Relaxed surfaces of BaLa9Al2N8 (P4mm)

Miller indices refer to the conventional cell with roughly a = 5.3 Å, c = 14.6 Å. A slab's termination, or an adsorbate's site, needn't be the most stable one. Unless it was free, the lattice is the bulk crystal's, which may come from another functional.

A (100) slab with Al2Ba2La8N6 beyond the crystal's formula (Al10Ba6La44N38), relaxed in r2SCAN:
98
Lattice="10.6457 0 0 0 14.6053 0 0 0 26.4457" pbc="T T F"
Ba 0 0.239 7.161
Ba 5.323 14.551 7.484
Al 2.649 2.266 7.948
Al 7.997 2.266 7.948
La 5.323 4.112 7.902
La 0 4.167 7.9
N 2.668 4.17 8.039
N 7.978 4.17 8.039
La 2.696 6.569 8.038
La 7.949 6.569 8.038
La 0 9.028 8.027
La 2.869 11.614 8.013
La 7.776 11.614 8.013
N 5.323 6.486 8.113
N 0 6.638 8.085
La 5.323 9.09 8.056
N 5.323 11.617 8.098
N 2.667 9.335 8.155
N 7.979 9.335 8.155
Al 0 2.08 10.335
Al 5.323 2.047 10.382
N 0 4.005 10.361
N 5.323 3.972 10.404
N 0 9.249 10.437
La 2.609 14.573 10.45
La 8.037 14.573 10.45
N 2.663 6.541 10.491
N 7.982 6.541 10.491
N 5.323 9.227 10.487
N 2.655 11.999 10.451
N 7.991 11.999 10.451
La 2.665 3.935 10.583
La 7.98 3.935 10.583
La 0 6.521 10.632
La 5.323 6.502 10.63
La 2.658 9.135 10.634
La 7.988 9.135 10.634
La 5.323 11.74 10.644
La 0 11.718 10.697
Ba 0 0.046 13.223
Ba 5.323 0.019 13.223
Al 2.669 2.069 13.223
Al 7.977 2.069 13.223
La 0 3.876 13.223
La 5.323 3.872 13.223
N 2.658 3.995 13.223
N 7.988 3.995 13.223
N 0 6.387 13.223
N 5.323 6.377 13.223
La 2.658 6.472 13.223
La 7.988 6.472 13.223
La 0 9.157 13.223
La 5.323 9.159 13.223
N 2.653 9.277 13.223
N 7.993 9.277 13.223
N 5.323 11.627 13.223
N 0 11.692 13.223
La 2.674 11.706 13.223
La 7.972 11.706 13.223
La 0 11.718 15.748
La 0 6.521 15.813
La 5.323 6.502 15.816
La 2.658 9.135 15.811
La 7.988 9.135 15.811
La 5.323 11.74 15.801
La 2.665 3.935 15.863
La 7.98 3.935 15.863
N 5.323 3.972 16.042
N 2.663 6.541 15.954
N 7.982 6.541 15.954
N 0 9.249 16.009
N 5.323 9.227 15.959
N 2.655 11.999 15.995
N 7.991 11.999 15.995
La 2.609 14.573 15.996
La 8.037 14.573 15.996
Al 5.323 2.047 16.064
Al 0 2.08 16.111
N 0 4.005 16.085
N 5.323 6.486 18.332
N 2.667 9.335 18.29
N 7.979 9.335 18.29
N 5.323 11.617 18.347
N 2.668 4.17 18.406
N 7.978 4.17 18.406
N 0 6.638 18.36
La 2.696 6.569 18.407
La 7.949 6.569 18.407
La 0 9.028 18.418
La 5.323 9.09 18.389
La 2.869 11.614 18.433
La 7.776 11.614 18.433
Al 2.649 2.266 18.498
Al 7.997 2.266 18.498
La 5.323 4.112 18.543
La 0 4.167 18.545
Ba 5.323 14.551 18.961
Ba 0 0.239 19.285

A (100) slab with Ba2La8N4 beyond the crystal's formula (Al8Ba6La44N36), relaxed in r2SCAN:
94
Lattice="10.6457 0 0 0 14.6053 0 0 0 26.4457" pbc="T T F"
Ba 0.325 0.461 7.263
Ba 5.298 14.459 7.476
La 5.461 4.126 7.917
La 10.458 4.231 7.943
Al 8.002 2.2 8.038
N 7.958 4.142 8.047
La 2.694 6.736 8.035
La 7.793 11.639 8.032
N 5.331 6.459 8.112
N 10.614 6.642 8.095
La 7.932 6.655 8.076
N 2.633 9.123 8.134
La 5.347 9.123 8.084
La 10.618 9.058 8.055
La 2.872 11.58 8.05
N 5.318 11.691 8.112
N 7.96 9.327 8.165
Al 5.401 2.016 10.406
Al 10.595 2.108 10.38
N 5.297 3.951 10.368
N 10.618 4.041 10.391
N 2.656 6.446 10.428
N 2.654 11.938 10.433
N 7.996 12.001 10.439
N 7.964 6.565 10.499
N 5.323 9.23 10.488
N 10.64 9.253 10.457
La 2.554 14.561 10.512
La 8.084 14.565 10.455
La 2.653 3.875 10.59
La 7.966 3.968 10.635
La 0.016 6.547 10.644
La 5.292 6.514 10.63
La 2.655 9.177 10.653
La 7.98 9.163 10.652
La 0.018 11.72 10.695
La 5.315 11.759 10.659
Ba 5.315 -0.001 13.223
Ba 10.641 0.032 13.223
Al 2.636 2.053 13.223
Al 7.978 2.07 13.223
La 5.305 3.88 13.223
La 10.628 3.913 13.223
N 2.656 3.983 13.223
N 7.965 3.999 13.223
N 5.306 6.366 13.223
N 10.64 6.413 13.223
La 2.653 6.477 13.223
La 7.968 6.498 13.223
La 0.02 9.161 13.223
N 2.66 9.215 13.223
La 5.303 9.168 13.223
N 7.979 9.295 13.223
N 5.33 11.642 13.223
N 0 11.695 13.223
La 2.666 11.718 13.223
La 7.975 11.715 13.223
La 7.966 3.968 15.81
La 0.016 6.547 15.802
La 5.292 6.514 15.816
La 2.655 9.177 15.793
La 7.98 9.163 15.794
La 0.018 11.72 15.75
La 5.315 11.759 15.787
La 2.653 3.875 15.856
N 7.964 6.565 15.947
La 2.554 14.561 15.933
Al 5.401 2.016 16.04
N 2.656 6.446 16.018
N 5.323 9.23 15.958
N 10.64 9.253 15.989
N 2.654 11.938 16.012
N 7.996 12.001 16.007
La 8.084 14.565 15.991
Al 10.595 2.108 16.066
N 5.297 3.951 16.078
N 10.618 4.041 16.055
N 5.331 6.459 18.333
N 2.633 9.123 18.312
N 7.96 9.327 18.281
N 5.318 11.691 18.334
Al 8.002 2.2 18.408
N 7.958 4.142 18.399
N 10.614 6.642 18.35
La 2.694 6.736 18.41
La 7.932 6.655 18.37
La 5.347 9.123 18.362
La 10.618 9.058 18.391
La 2.872 11.58 18.396
La 7.793 11.639 18.414
La 5.461 4.126 18.529
La 10.458 4.231 18.503
Ba 5.298 14.459 18.97
Ba 0.325 0.461 19.182

A (100) slab with Ba2La8N2 beyond the crystal's formula (Al8Ba6La44N34), relaxed in r2SCAN:
92
Lattice="10.6457 0 0 0 14.6053 0 0 0 26.4457" pbc="T T F"
Ba 0.195 0.377 7.316
Ba 5.128 0.377 7.316
La 5.484 4.189 7.945
La 10.485 4.189 7.945
Al 7.984 2.24 8
N 7.984 4.173 8.048
La 2.661 6.717 8.043
N 5.338 6.59 8.105
N 10.63 6.59 8.105
La 7.984 6.661 8.085
La 5.338 9.037 8.081
La 10.631 9.037 8.081
N 2.661 9.104 8.144
La 7.984 11.617 8.098
N 7.984 9.33 8.159
La 2.661 11.558 8.158
Al 5.372 2.071 10.396
Al 10.596 2.071 10.396
N 5.331 4.005 10.404
N 10.638 4.005 10.404
N 2.661 6.424 10.433
N 7.984 11.929 10.43
La 7.984 14.555 10.374
N 7.984 6.546 10.507
N 5.33 9.215 10.472
N 10.639 9.215 10.472
N 2.661 11.875 10.452
La 2.661 14.564 10.464
La 2.661 3.864 10.588
La 7.984 3.962 10.64
La 0.022 6.522 10.652
La 5.301 6.522 10.652
La 2.661 9.144 10.673
La 7.984 9.154 10.667
La 0.015 11.713 10.718
La 5.308 11.713 10.718
Al 2.661 2.043 13.223
Al 7.984 2.05 13.223
La 5.326 3.896 13.223
La 10.643 3.896 13.223
N 2.661 3.972 13.223
N 7.984 3.98 13.223
N 0.007 6.402 13.223
N 5.316 6.402 13.223
La 2.661 6.463 13.223
La 7.984 6.498 13.223
La 0.012 9.146 13.223
La 5.311 9.146 13.223
N 2.661 9.195 13.223
N 7.984 9.268 13.223
La 2.661 11.711 13.223
N 5.326 11.692 13.223
La 7.984 11.727 13.223
N 10.643 11.692 13.223
Ba 0 14.598 13.223
Ba 5.323 14.598 13.223
La 0.015 11.713 15.728
La 5.308 11.713 15.728
La 7.984 3.962 15.806
La 0.022 6.522 15.794
La 5.301 6.522 15.794
La 2.661 9.144 15.772
La 7.984 9.154 15.779
La 2.661 3.864 15.858
N 7.984 6.546 15.939
Al 5.372 2.071 16.049
Al 10.596 2.071 16.049
N 5.331 4.005 16.042
N 10.638 4.005 16.042
N 2.661 6.424 16.013
N 5.33 9.215 15.974
N 10.639 9.215 15.974
N 2.661 11.875 15.994
N 7.984 11.929 16.016
La 2.661 14.564 15.981
La 7.984 14.555 16.071
N 5.338 6.59 18.341
N 10.63 6.59 18.341
N 2.661 9.104 18.302
N 7.984 9.33 18.287
La 2.661 11.558 18.288
La 7.984 11.617 18.348
Al 7.984 2.24 18.446
N 7.984 4.173 18.397
La 2.661 6.717 18.403
La 7.984 6.661 18.361
La 5.338 9.037 18.365
La 10.631 9.037 18.365
La 5.484 4.189 18.5
La 10.485 4.189 18.5
Ba 0.195 0.377 19.13
Ba 5.128 0.377 19.13

A (100) slab with AlBaLa4N2 beyond the crystal's formula (Al5Ba3La22N18), relaxed in r2SCAN:
48
Lattice="5.3228 0 0 0 14.6053 0 0 0 26.4457" pbc="T T F"
Ba 0 0.252 7.236
Al 2.661 2.306 7.907
La 0 4.152 7.913
N 2.661 4.197 8.042
N 0 6.613 8.097
La 2.661 6.579 8.053
La 0 9.004 8.058
N 2.661 9.326 8.146
La 2.661 11.589 8.112
Al 0 2.062 10.358
N 0 3.988 10.392
La 2.661 14.573 10.376
N 2.661 6.515 10.498
N 0 9.209 10.459
N 2.661 11.906 10.45
La 2.661 3.929 10.586
La 0 6.509 10.653
La 2.661 9.128 10.661
La 0 11.71 10.726
Ba 0 0.003 13.223
Al 2.661 2.046 13.223
La 0 3.864 13.223
N 2.661 3.971 13.223
N 0 6.375 13.223
La 2.661 6.472 13.223
La 0 9.144 13.223
N 2.661 9.227 13.223
N 0 11.705 13.223
La 2.661 11.714 13.223
La 0 11.71 15.72
La 0 6.509 15.793
La 2.661 9.128 15.785
La 2.661 3.929 15.86
N 2.661 6.515 15.947
N 0 9.209 15.987
N 2.661 11.906 15.995
Al 0 2.062 16.088
N 0 3.988 16.054
La 2.661 14.573 16.069
N 0 6.613 18.349
N 2.661 9.326 18.3
La 2.661 11.589 18.334
N 2.661 4.197 18.404
La 2.661 6.579 18.393
La 0 9.004 18.388
Al 2.661 2.306 18.539
La 0 4.152 18.533
Ba 0 0.252 19.21

A (100) slab with AlBaLa4N4 beyond the crystal's formula (Al5Ba3La22N20), relaxed in r2SCAN:
50
Lattice="5.3228 0 0 0 14.6053 0 0 0 26.4457" pbc="T T F"
Ba 0 14.411 7.481
La 0 4.113 7.891
Al 2.661 2.198 8.037
N 2.661 4.115 8.015
La 2.661 6.557 8.017
La 0 9.2 8.032
La 2.661 11.649 8.026
N 0 6.467 8.094
N 0 11.684 8.13
N 2.661 9.361 8.175
Al 0 2.064 10.385
N 0 3.991 10.382
La 2.661 0.034 10.531
N 2.661 6.562 10.473
N 0 9.258 10.461
N 2.661 12.085 10.467
La 2.661 3.938 10.584
La 0 6.514 10.593
La 2.661 9.113 10.624
La 0 11.765 10.578
Ba 0 0.034 13.223
Al 2.661 2.093 13.223
La 0 3.89 13.223
N 2.661 4.026 13.223
N 0 6.397 13.223
La 2.661 6.467 13.223
La 0 9.193 13.223
N 2.661 9.33 13.223
N 0 11.63 13.223
La 2.661 11.717 13.223
La 2.661 9.113 15.821
La 2.661 0.034 15.915
La 2.661 3.938 15.862
La 0 6.514 15.853
La 0 11.765 15.868
N 2.661 6.562 15.972
N 0 9.258 15.984
N 2.661 12.085 15.979
Al 0 2.064 16.061
N 0 3.991 16.063
N 2.661 9.361 18.271
N 0 11.684 18.316
Al 2.661 2.198 18.408
N 2.661 4.115 18.431
N 0 6.467 18.351
La 2.661 6.557 18.429
La 0 9.2 18.414
La 2.661 11.649 18.42
La 0 4.113 18.554
Ba 0 14.411 18.964

A (100) slab with Ba2La8 beyond the crystal's formula (Al8Ba6La44N32), relaxed in r2SCAN:
90
Lattice="10.6457 0 0 0 14.6053 0 0 0 26.4457" pbc="T T F"
Ba 0.153 0.401 7.319
Ba 5.169 0.401 7.319
Al 7.984 2.232 7.918
La 0.037 4.177 8.023
La 5.286 4.177 8.023
N 5.332 6.561 8.116
N 10.636 6.561 8.116
La 2.661 6.742 8.063
La 7.984 6.719 8.066
La 5.326 9.042 8.088
La 10.642 9.042 8.088
N 2.661 9.163 8.15
N 7.984 9.17 8.139
La 7.984 11.577 8.109
La 2.661 11.58 8.154
Al 5.349 2.072 10.441
Al 10.62 2.072 10.441
N 5.33 4.015 10.433
N 10.638 4.015 10.433
N 2.661 6.459 10.444
N 7.984 6.508 10.45
N 7.984 11.9 10.405
La 7.984 14.566 10.363
N 5.326 9.218 10.473
N 10.643 9.218 10.473
N 2.661 11.904 10.455
La 2.661 14.599 10.467
La 2.661 3.872 10.622
La 7.984 3.957 10.687
La 0.011 6.544 10.662
La 5.312 6.544 10.662
La 2.661 9.157 10.68
La 7.984 9.166 10.669
La 0.007 11.717 10.715
La 5.316 11.717 10.715
Al 2.661 2.044 13.223
Al 7.984 2.025 13.223
La 0.006 3.906 13.223
La 5.317 3.906 13.223
N 2.661 3.983 13.223
N 7.984 3.963 13.223
N 5.326 6.411 13.223
N 10.643 6.411 13.223
La 2.661 6.48 13.223
La 7.984 6.533 13.223
N 2.661 9.22 13.223
La 5.326 9.156 13.223
N 7.984 9.222 13.223
La 10.643 9.156 13.223
La 2.661 11.719 13.223
N 5.324 11.7 13.223
La 7.984 11.731 13.223
N 10.645 11.7 13.223
Ba 5.326 14.585 13.223
Ba 10.643 14.585 13.223
La 0.007 11.717 15.731
La 5.316 11.717 15.731
La 2.661 3.872 15.824
La 7.984 3.957 15.759
La 0.011 6.544 15.784
La 5.312 6.544 15.784
La 2.661 9.157 15.766
La 7.984 9.166 15.776
Al 5.349 2.072 16.005
Al 10.62 2.072 16.005
N 5.33 4.015 16.013
N 10.638 4.015 16.013
N 2.661 6.459 16.001
N 7.984 6.508 15.996
N 5.326 9.218 15.972
N 10.643 9.218 15.972
N 2.661 11.904 15.99
N 7.984 11.9 16.041
La 2.661 14.599 15.979
La 7.984 14.566 16.082
N 5.332 6.561 18.33
N 10.636 6.561 18.33
N 2.661 9.163 18.296
N 7.984 9.17 18.307
La 2.661 11.58 18.291
La 7.984 11.577 18.337
La 0.037 4.177 18.423
La 5.286 4.177 18.423
La 2.661 6.742 18.382
La 7.984 6.719 18.38
La 5.326 9.042 18.358
La 10.642 9.042 18.358
Al 7.984 2.232 18.528
Ba 0.153 0.401 19.126
Ba 5.169 0.401 19.126

A (100) slab with Ba3La17N10 beyond the crystal's formula (Al6Ba6La44N34), relaxed in r2SCAN:
90
Lattice="10.6457 0 0 0 14.6053 0 0 0 26.4457" pbc="T T F"
Ba 0 0.437 7.338
Ba 5.323 14.414 7.517
La 5.323 4.135 7.991
La 0 4.276 8.034
N 5.323 6.403 8.117
N 0 6.632 8.116
La 2.697 6.758 8.064
La 7.948 6.758 8.064
La 0 9.081 8.07
La 5.323 9.129 8.103
N 2.644 9.184 8.143
N 8.002 9.184 8.143
La 2.869 11.611 8.051
La 7.776 11.611 8.051
N 5.323 11.695 8.11
Al 0 2.111 10.423
N 5.323 3.96 10.369
N 0 4.059 10.411
N 2.667 6.504 10.446
N 7.979 6.504 10.446
N 2.656 11.971 10.438
N 7.989 11.971 10.438
Al 5.323 2.01 10.463
N 5.323 9.226 10.489
N 0 9.266 10.458
La 2.569 14.558 10.494
La 8.076 14.558 10.494
La 2.661 3.921 10.63
La 7.985 3.921 10.63
La 5.323 6.536 10.642
La 0 6.581 10.669
La 2.661 9.189 10.662
La 7.984 9.189 10.662
La 0 11.741 10.708
La 5.323 11.759 10.67
Ba 0 0.009 13.223
Al 2.654 2.054 13.223
Al 7.992 2.054 13.223
La 0 3.938 13.223
La 5.323 3.91 13.223
N 2.666 3.982 13.223
N 7.979 3.982 13.223
N 0 6.43 13.223
N 5.323 6.382 13.223
La 2.667 6.506 13.223
La 7.979 6.506 13.223
La 0 9.176 13.223
N 2.661 9.236 13.223
La 5.323 9.172 13.223
N 7.985 9.236 13.223
N 0 11.706 13.223
La 2.675 11.729 13.223
N 5.323 11.654 13.223
La 7.971 11.729 13.223
Ba 5.323 14.581 13.223
La 0 11.741 15.738
La 2.661 3.921 15.815
La 7.985 3.921 15.815
La 5.323 6.536 15.804
La 0 6.581 15.777
La 2.661 9.189 15.784
La 7.984 9.189 15.784
La 5.323 11.759 15.776
Al 5.323 2.01 15.983
Al 0 2.111 16.022
N 0 4.059 16.034
N 2.667 6.504 15.999
N 7.979 6.504 15.999
N 5.323 9.226 15.957
N 0 9.266 15.987
N 2.656 11.971 16.008
N 7.989 11.971 16.008
La 2.569 14.558 15.952
La 8.076 14.558 15.952
N 5.323 3.96 16.076
N 5.323 6.403 18.329
N 0 6.632 18.329
La 5.323 9.129 18.343
N 2.644 9.184 18.303
N 8.002 9.184 18.303
N 5.323 11.695 18.336
La 0 4.276 18.412
La 2.697 6.758 18.382
La 7.948 6.758 18.382
La 0 9.081 18.376
La 2.869 11.611 18.395
La 7.776 11.611 18.395
La 5.323 4.135 18.455
Ba 5.323 14.414 18.929
Ba 0 0.437 19.108

A (100) slab with AlBaLa4 beyond the crystal's formula (Al5Ba3La22N16), relaxed in r2SCAN:
46
Lattice="5.3228 0 0 0 14.6053 0 0 0 26.4457" pbc="T T F"
Ba 0 0.272 7.155
Al 2.661 2.208 7.972
La 0 4.152 7.982
N 0 6.573 8.093
La 2.661 6.721 8.057
La 0 9.041 8.081
N 2.661 9.161 8.141
La 2.661 11.563 8.124
La 2.661 0.013 10.372
Al 0 2.071 10.419
N 0 4.006 10.414
N 2.661 6.507 10.443
N 2.661 11.909 10.421
N 0 9.218 10.478
La 0 6.545 10.648
La 2.661 3.958 10.695
La 2.661 9.159 10.67
La 0 11.711 10.704
Al 2.661 2.034 13.223
La 0 3.911 13.223
N 2.661 3.982 13.223
N 0 6.407 13.223
La 2.661 6.535 13.223
La 0 9.159 13.223
N 2.661 9.235 13.223
N 0 11.713 13.223
La 2.661 11.725 13.223
Ba 0 14.599 13.223
La 0 11.711 15.742
La 2.661 3.958 15.75
La 0 6.545 15.798
La 2.661 9.159 15.776
Al 0 2.071 16.027
N 0 4.006 16.032
N 2.661 6.507 16.003
N 0 9.218 15.968
N 2.661 11.909 16.025
La 2.661 0.013 16.074
N 2.661 9.161 18.304
La 2.661 11.563 18.322
N 0 6.573 18.353
La 2.661 6.721 18.388
La 0 9.041 18.364
Al 2.661 2.208 18.474
La 0 4.152 18.463
Ba 0 0.272 19.291

A (100) slab with Ba3La17N14 beyond the crystal's formula (Al6Ba6La44N38), relaxed in r2SCAN:
94
Lattice="10.6457 0 0 0 14.6053 0 0 0 26.4457" pbc="T T F"
Ba 0.089 14.262 7.386
Ba 5.234 14.262 7.386
La 5.647 4.143 7.885
La 10.322 4.143 7.885
La 2.661 6.744 8.007
La 7.984 6.763 8.042
N 7.984 4.404 8.11
N 5.336 6.443 8.088
N 10.632 6.443 8.088
N 2.661 9.121 8.136
La 5.356 9.243 8.052
La 10.612 9.243 8.052
La 2.661 11.581 8.062
N 0.035 11.721 8.129
N 5.288 11.721 8.129
La 7.984 11.716 8.079
N 7.984 9.414 8.199
N 0.002 3.971 10.344
N 5.321 3.971 10.344
N 2.661 6.475 10.409
Al 0.019 2.044 10.451
Al 5.304 2.044 10.451
N 7.984 6.604 10.537
N 0.002 9.264 10.47
N 5.321 9.264 10.47
N 2.661 11.98 10.461
N 7.984 12.135 10.504
La 2.661 3.935 10.604
La 7.984 3.942 10.552
La 0.008 6.531 10.589
La 5.315 6.531 10.589
La 2.661 9.162 10.648
La 0.02 11.774 10.612
La 5.303 11.774 10.612
La 2.661 14.579 10.553
La 7.984 14.604 10.59
La 7.984 9.163 10.664
Al 2.661 2.058 13.223
Al 7.984 2.106 13.223
La 5.331 3.925 13.223
La 10.637 3.925 13.223
N 2.661 3.98 13.223
N 7.984 4.027 13.223
N 0.019 6.381 13.223
N 5.304 6.381 13.223
La 2.661 6.499 13.223
La 7.984 6.47 13.223
La 0.02 9.191 13.223
N 2.661 9.229 13.223
La 5.303 9.191 13.223
N 7.984 9.34 13.223
N 0.009 11.633 13.223
N 5.313 11.633 13.223
La 2.661 11.731 13.223
La 7.984 11.742 13.223
Ba 5.328 14.583 13.223
Ba 10.641 14.583 13.223
La 2.661 3.935 15.842
La 2.661 9.162 15.798
La 7.984 9.163 15.781
La 0.02 11.774 15.834
La 5.303 11.774 15.834
La 7.984 3.942 15.894
La 0.008 6.531 15.856
La 5.315 6.531 15.856
N 7.984 6.604 15.909
N 7.984 12.135 15.942
La 2.661 14.579 15.892
La 7.984 14.604 15.856
Al 0.019 2.044 15.995
Al 5.304 2.044 15.995
N 2.661 6.475 16.037
N 0.002 9.264 15.975
N 5.321 9.264 15.975
N 2.661 11.98 15.985
N 0.002 3.971 16.102
N 5.321 3.971 16.102
N 7.984 9.414 18.246
N 7.984 4.404 18.336
N 2.661 9.121 18.31
N 0.035 11.721 18.316
N 5.288 11.721 18.316
N 5.336 6.443 18.357
N 10.632 6.443 18.357
La 2.661 6.744 18.438
La 7.984 6.763 18.403
La 5.356 9.243 18.394
La 10.612 9.243 18.394
La 2.661 11.581 18.384
La 7.984 11.716 18.367
La 5.647 4.143 18.561
La 10.322 4.143 18.561
Ba 0.089 14.262 19.06
Ba 5.234 14.262 19.06

A (100) slab with AlBa2La13N10 beyond the crystal's formula (Al3Ba3La22N18), relaxed in r2SCAN:
46
Lattice="5.3228 0 0 0 14.6053 0 0 0 26.4457" pbc="T T F"
Ba 0 14.278 7.397
La 0 4.171 7.986
La 2.661 6.785 8.044
N 0 6.426 8.105
La 0 9.245 8.057
La 2.661 11.635 8.076
N 0 11.722 8.123
N 2.661 9.191 8.153
N 0 3.995 10.366
N 2.661 6.537 10.437
La 2.661 0.018 10.545
Al 0 2.047 10.465
N 0 9.266 10.475
N 2.661 12.046 10.465
La 2.661 3.941 10.637
La 0 6.577 10.62
La 0 11.787 10.606
La 2.661 9.196 10.661
Al 2.661 2.069 13.223
La 0 3.941 13.223
N 2.661 4.004 13.223
N 0 6.404 13.223
La 2.661 6.518 13.223
La 0 9.214 13.223
N 2.661 9.281 13.223
N 0 11.664 13.223
La 2.661 11.752 13.223
Ba 0 14.586 13.223
La 2.661 3.941 15.809
La 0 6.577 15.826
La 2.661 9.196 15.785
La 0 11.787 15.84
La 2.661 0.018 15.901
Al 0 2.047 15.981
N 2.661 6.537 16.009
N 0 9.266 15.971
N 2.661 12.046 15.98
N 0 3.995 16.08
N 0 6.426 18.34
N 2.661 9.191 18.292
N 0 11.722 18.323
La 2.661 6.785 18.402
La 0 9.245 18.389
La 2.661 11.635 18.369
La 0 4.171 18.46
Ba 0 14.278 19.049

A (100) slab with AlBa2La13N8 beyond the crystal's formula (Al3Ba3La22N16), relaxed in r2SCAN:
44
Lattice="5.3228 0 0 0 14.6053 0 0 0 26.4457" pbc="T T F"
Ba 0 0.366 7.385
La 0 4.219 8.031
N 0 6.553 8.127
La 2.661 6.745 8.073
La 0 9.051 8.092
La 2.661 11.593 8.143
N 2.661 9.169 8.151
Al 0 2.073 10.434
N 0 4.024 10.42
N 2.661 11.9 10.445
La 2.661 14.569 10.431
N 2.661 6.483 10.457
N 0 9.224 10.475
La 2.661 3.909 10.631
La 0 6.55 10.671
La 2.661 9.165 10.679
La 0 11.729 10.716
Al 2.661 2.039 13.223
La 0 3.917 13.223
N 2.661 3.969 13.223
N 0 6.408 13.223
La 2.661 6.496 13.223
La 0 9.165 13.223
N 2.661 9.214 13.223
N 0 11.702 13.223
La 2.661 11.733 13.223
Ba 0 14.584 13.223
La 0 11.729 15.73
La 2.661 3.909 15.814
La 0 6.55 15.775
La 2.661 9.165 15.767
Al 0 2.073 16.011
N 0 4.024 16.026
N 2.661 6.483 15.989
N 0 9.224 15.97
N 2.661 11.9 16
La 2.661 14.569 16.015
N 0 6.553 18.319
N 2.661 9.169 18.294
La 2.661 11.593 18.303
La 0 4.219 18.415
La 2.661 6.745 18.373
La 0 9.051 18.353
Ba 0 0.366 19.061
